Relaxed crystal structures

CaLa4N4 (I4/m), relaxed in r2SCAN:
{"group": "I4/m", "cell": {"a": 8.291, "c": 5.327}, "sites": [["Ca", "2a", 0, 0, 0], ["La", "8h", 0.184, 0.385, 0], ["N", "8h", 0.0947, 0.7019, 0]]}

La4ZrON4 (R-3m), no spin, relaxed in r2SCAN:
{"group": "R-3m", "cell": {"a": 3.571, "c": 45.173}, "sites": [["La", "6c", 0, 0, 0.2024], ["La", "6c", 0, 0, 0.3965], ["Zr", "3a", 0, 0, 0], ["N", "6c", 0, 0, 0.0992], ["N", "6c", 0, 0, 0.3073], ["O", "3b", 0, 0, 0.5]]}

Ca4OsN4 (P-1), relaxed in r2SCAN:
{"group": "P-1", "cell": {"a": 6.013, "b": 6.054, "c": 8.508, "alpha": 87.68, "beta": 70.73, "gamma": 69.83}, "sites": [["Ca", "2i", 0.0591, 0.2353, 0.4332], ["Ca", "2i", 0.1903, 0.2262, 0.0186], ["Ca", "2i", 0.2671, 0.7194, 0.1509], ["Ca", "2i", 0.4277, 0.2975, 0.6213], ["Os", "2i", 0.3811, 0.8015, 0.7566], ["N", "2i", 0.1622, 0.0084, 0.6712], ["N", "2i", 0.2696, 0.5509, 0.885], ["N", "2i", 0.2987, 0.483, 0.3777], ["N", "2i", 0.4165, 0.0226, 0.2063]]}

Ca4RuN4 (P-1), relaxed in r2SCAN:
{"group": "P-1", "cell": {"a": 6.022, "b": 6.035, "c": 8.573, "alpha": 87.48, "beta": 70.16, "gamma": 69.34}, "sites": [["Ca", "2i", 0.0612, 0.2338, 0.4317], ["Ca", "2i", 0.1908, 0.2265, 0.0192], ["Ca", "2i", 0.2689, 0.7166, 0.1533], ["Ca", "2i", 0.4289, 0.2926, 0.6209], ["Ru", "2i", 0.382, 0.8003, 0.7564], ["N", "2i", 0.1708, -0.0002, 0.6614], ["N", "2i", 0.2695, 0.554, 0.8907], ["N", "2i", 0.3008, 0.4828, 0.3829], ["N", "2i", 0.4206, 0.0232, 0.2018]]}
